Relaxed structures from a DFT study of interstitial F in amorphous In-Ga-Zn oxide (In:Ga:Zn = 2:2:1)

They can include metastable forms and reference structures, such as a clean host or a free molecule. Learned potentials proposed many of the starting structures, and made any amorphous part.

A periodic cell (FGa28In28O98Zn14, charge -1), relaxed in r2SCAN:
169
Lattice="12.8371 0 0 0 12.8371 0 0 0 12.8371" pbc="T T T"
O 6.86 9.407 0.035
O 0.28 0.108 0.39
O 4.72 11.46 0.375
Ga 7.783 0.61 0.461
O 6.12 1.403 0.58
O 9.186 1.738 0.591
O 2.555 5.014 0.569
Ga 11.582 11.925 0.562
In 5.699 3.461 0.738
O 6.619 6.584 0.73
Ga 11.186 8.763 0.672
Ga 1.329 9.956 0.803
Ga 2.546 3.186 1.033
In 1.035 6.417 1.051
In 8.274 10.587 1.115
O 9.33 4.985 1.236
O 9.454 8.869 1.24
O 12.337 10.217 1.247
O 2.009 8.343 1.256
O 12.508 4.666 1.443
O 3.234 0.816 1.474
O 11.952 7.376 1.619
In 5.56 8.142 1.664
O 2.139 11.281 1.809
O 10.319 12.002 1.846
Ga 1.418 0.373 1.867
Ga 7.704 5.622 1.859
Zn 10.922 5.767 1.924
O 7.497 12.331 1.958
Ga 3.969 11.194 2.058
In 9.27 3 2.207
O 7.085 3.888 2.22
O 1.422 2.384 2.314
O 4.179 3.442 2.339
O 11.246 2.402 2.569
Ga 12.778 3.37 2.794
O 4.263 6.729 2.775
O 7.223 9.412 2.755
O 4.389 9.51 2.799
In 4.418 1.335 3.112
O 1.233 6.547 3.192
Zn 12.365 10.685 3.21
O 0.262 12.792 3.249
O 7.776 6.676 3.318
In 2.689 8.141 3.252
In 9.008 8.32 3.331
In 10.884 0.471 3.357
Ga 4.151 5.018 3.428
O 4.767 12.039 3.521
Ga 7.47 0.191 3.672
O 8.964 1.288 3.74
O 10.885 9.213 3.674
O 6.322 1.697 3.825
O 10.546 6.334 3.834
In 12.319 7.633 3.924
O 0.837 9.393 3.918
Ga 6.883 3.497 4.147
O 8.769 3.949 4.087
In 6.003 10.203 4.289
O 5.691 4.855 4.438
O 12.823 3.997 4.524
O 2.886 4.563 4.671
O 11.362 11.643 4.664
O 3.388 1.189 4.887
Zn 1.253 5.519 4.915
Zn 6.579 6.505 4.861
O 7.463 11.623 4.859
Ga 9.748 5.244 5.086
O 5.887 8.212 5.228
O 2.816 8.446 5.331
In 0.371 0.039 5.385
O 11.283 1.33 5.432
Ga 10.522 10.085 5.351
Zn 9.132 2.383 5.481
O 9.049 8.824 5.5
O 0.378 6.982 5.734
Ga 1.338 9.628 5.716
In 2.687 2.884 5.839
O 1.879 11.504 5.792
In 3.926 12.319 5.944
Ga 12.18 2.985 5.978
O 7.113 3.116 6.015
O 10.422 3.836 6.104
O 8.172 5.963 6.107
O 0.918 1.898 6.162
Ga 4.404 8.583 6.185
O 4.753 10.442 6.157
O 12.045 9.439 6.287
O 5.861 0.101 6.828
Ga 10.562 0.194 6.779
O 8.733 0.912 6.753
Ga 9.09 7.505 6.755
O 9.808 11.251 6.771
Ga 6.075 1.881 6.936
O 10.664 6.522 6.856
In 7.709 11.816 7.029
O 4.307 2.421 7.305
O 12.396 12.268 7.382
O 2.418 4.226 7.54
In 12.428 7.649 7.514
O 1.524 9.622 7.594
O 12.502 3.778 7.69
In 7.32 4.61 7.665
O 5.347 5.447 7.672
Zn 11.366 10.499 7.878
O 4.24 8.264 7.99
O 6.772 10.168 7.991
Zn 1.467 11.584 7.992
Ga 4.153 4.161 8.143
In 10.795 4.808 8.167
O 3.428 12.223 8.176
O 10.819 1.294 8.291
O 6.797 2.56 8.506
O 8.745 7.807 8.496
O 9.05 3.939 8.618
In 4.761 10.47 8.626
Ga 1.153 3.498 8.698
Ga 2.499 8.492 8.681
In 8.829 1.732 8.797
O 1.275 7.168 8.783
O 11.676 8.952 9.049
Ga 7.578 9.074 9.193
Ga 11.889 0.166 9.301
In 3.653 1.245 9.323
Zn 5.189 6.697 9.288
O 8.243 12.35 9.251
O 1.617 1.847 9.353
O 11.629 6.231 9.519
O 10.822 11.476 9.517
F 6.794 5.122 9.741
O 0.622 11.926 9.831
O 4.218 3.452 9.854
O 3.181 9.673 9.925
O 6.323 8.063 10.109
O 1.139 4.554 10.222
Ga 0.52 6.299 10.235
In 10.23 7.776 10.197
In 6.455 3.012 10.532
O 3.764 6.322 10.547
O 8.791 9.579 10.5
O 5.539 11.014 10.512
Zn 6.775 12.542 10.471
O 5.409 1.083 10.578
Ga 9.303 11.391 10.659
O 8.333 1.893 10.788
In 12.229 10.216 10.755
Zn 2.361 11.197 10.765
O 11.726 1.125 10.907
O 2.844 0.177 11.171
In 2.985 4.529 11.327
In 0.924 1.088 11.357
O 9.02 6.594 11.421
Zn 10.094 2.016 11.651
O 10.709 3.848 11.721
O 11.481 8.483 11.744
O 1.21 6.929 11.795
Zn 3.03 7.705 11.75
O 1.192 10.148 11.85
In 7.334 7.609 11.873
Zn 9.019 4.738 11.994
O 10.718 11.168 12.006
Ga 5.307 10.094 12.066
O 8.05 12.018 12.097
O 7.056 4.119 12.164
O 1.235 2.85 12.414
In 4.403 0.632 12.488
O 3.938 2.902 12.525
Zn 12.383 3.723 12.488
O 4.427 8.592 12.65

A periodic cell (FGa28In28O98Zn14, charge -1), relaxed in HSE06:
169
Lattice="12.8371 0 0 0 12.8371 0 0 0 12.8371" pbc="T T T"
O 6.829 9.38 0.01
O 0.303 0.12 0.387
O 4.707 11.45 0.357
Ga 7.79 0.599 0.467
O 6.122 1.381 0.57
O 9.171 1.746 0.599
O 2.548 5.031 0.553
Ga 11.602 11.941 0.554
In 5.707 3.428 0.75
Ga 11.17 8.773 0.68
O 6.631 6.602 0.753
Ga 1.316 9.949 0.792
Ga 2.549 3.217 1.033
In 1.017 6.422 1.056
In 8.199 10.56 1.086
O 12.333 10.216 1.235
O 9.326 4.98 1.253
O 1.993 8.338 1.251
O 9.448 8.921 1.264
O 3.256 0.768 1.507
O 12.517 4.672 1.453
O 11.935 7.382 1.615
In 5.519 8.133 1.646
O 2.126 11.268 1.796
Ga 1.425 0.367 1.87
Ga 7.706 5.625 1.875
Zn 10.923 5.765 1.945
O 10.396 12.044 1.869
Ga 3.952 11.203 2.041
O 7.534 12.318 1.96
In 9.268 2.995 2.211
O 7.08 3.895 2.219
O 1.428 2.389 2.283
O 4.184 3.441 2.346
O 11.243 2.429 2.591
O 7.188 9.406 2.743
Ga 12.792 3.37 2.795
O 4.248 6.725 2.768
O 4.37 9.509 2.77
In 4.428 1.322 3.124
O 1.222 6.564 3.188
In 2.68 8.141 3.237
Zn 12.33 10.688 3.196
O 7.838 6.673 3.334
In 8.984 8.366 3.335
O 0.285 12.82 3.269
In 10.911 0.496 3.371
Ga 4.162 5.016 3.437
O 4.771 12.024 3.5
Ga 7.491 0.186 3.672
O 8.979 1.282 3.746
O 10.873 9.204 3.684
O 6.337 1.692 3.792
O 10.588 6.306 3.853
In 12.315 7.639 3.937
O 0.82 9.402 3.918
Ga 6.878 3.49 4.146
O 8.757 3.933 4.084
In 5.975 10.219 4.267
O 5.715 4.875 4.422
O 0.028 3.979 4.524
O 2.904 4.563 4.684
O 11.367 11.649 4.665
O 3.445 1.201 4.914
Zn 1.26 5.527 4.906
Zn 6.608 6.526 4.857
O 7.439 11.621 4.857
Ga 9.732 5.232 5.062
O 5.878 8.227 5.206
O 2.832 8.473 5.298
In 0.365 0.032 5.394
O 11.286 1.332 5.449
Ga 10.52 10.092 5.353
Zn 9.145 2.38 5.486
O 9.053 8.821 5.501
O 0.39 7 5.732
Ga 1.363 9.645 5.688
In 2.693 2.881 5.841
O 1.888 11.52 5.799
Ga 12.194 2.984 5.971
O 7.094 3.109 6.015
In 3.931 12.332 5.979
O 0.932 1.89 6.143
O 10.443 3.85 6.077
O 8.197 5.962 6.116
O 4.747 10.455 6.149
Ga 4.407 8.598 6.174
O 12.017 9.442 6.295
O 5.873 0.102 6.837
Ga 10.566 0.191 6.792
O 8.736 0.914 6.763
Ga 9.115 7.506 6.759
O 9.796 11.261 6.762
O 10.692 6.549 6.898
Ga 6.075 1.878 6.953
In 7.708 11.818 7.024
O 4.309 2.406 7.323
O 12.388 12.269 7.373
O 2.428 4.205 7.54
In 12.443 7.682 7.503
O 1.507 9.611 7.559
O 12.498 3.758 7.693
In 7.328 4.595 7.663
O 5.357 5.417 7.699
Zn 11.355 10.496 7.882
O 4.226 8.264 7.97
O 6.766 10.182 8.002
Zn 1.462 11.576 7.982
Ga 4.157 4.136 8.157
In 10.81 4.82 8.151
O 3.437 12.233 8.18
O 10.813 1.271 8.311
O 6.805 2.559 8.513
O 8.752 7.828 8.491
O 9.073 3.927 8.561
In 4.759 10.478 8.621
Ga 1.155 3.494 8.693
Ga 2.491 8.506 8.657
In 8.835 1.733 8.794
O 1.261 7.193 8.793
O 11.677 8.943 9.061
Ga 7.575 9.076 9.193
Ga 11.888 0.153 9.316
In 3.65 1.242 9.34
Zn 5.18 6.683 9.292
O 8.243 12.351 9.262
O 1.628 1.854 9.364
O 10.821 11.467 9.516
O 11.612 6.206 9.556
F 6.833 5.097 9.739
O 0.615 11.912 9.811
O 4.216 3.434 9.866
O 3.164 9.714 9.871
O 6.33 8.043 10.099
O 1.157 4.565 10.198
Ga 0.511 6.297 10.229
In 10.224 7.769 10.195
In 6.467 2.994 10.536
O 8.785 9.584 10.495
O 5.536 10.992 10.504
Zn 6.765 12.523 10.473
O 5.404 1.076 10.587
O 3.768 6.287 10.564
Ga 9.301 11.387 10.654
O 8.347 1.905 10.774
In 12.211 10.21 10.758
Zn 2.331 11.207 10.76
O 11.747 1.125 10.909
O 2.836 0.188 11.181
In 2.975 4.501 11.324
In 0.93 1.113 11.363
O 9.005 6.606 11.425
Zn 10.099 2.018 11.655
O 10.703 3.844 11.749
O 11.436 8.506 11.749
O 1.179 6.916 11.801
Zn 3.018 7.638 11.778
O 1.171 10.147 11.842
In 7.306 7.581 11.864
Zn 9.019 4.749 12.008
O 10.732 11.211 11.992
Ga 5.28 10.08 12.053
O 8.045 12.006 12.107
O 7.028 4.106 12.166
O 1.243 2.877 12.396
In 4.394 0.63 12.498
Zn 12.384 3.741 12.502
O 3.934 2.892 12.551
O 4.407 8.577 12.637
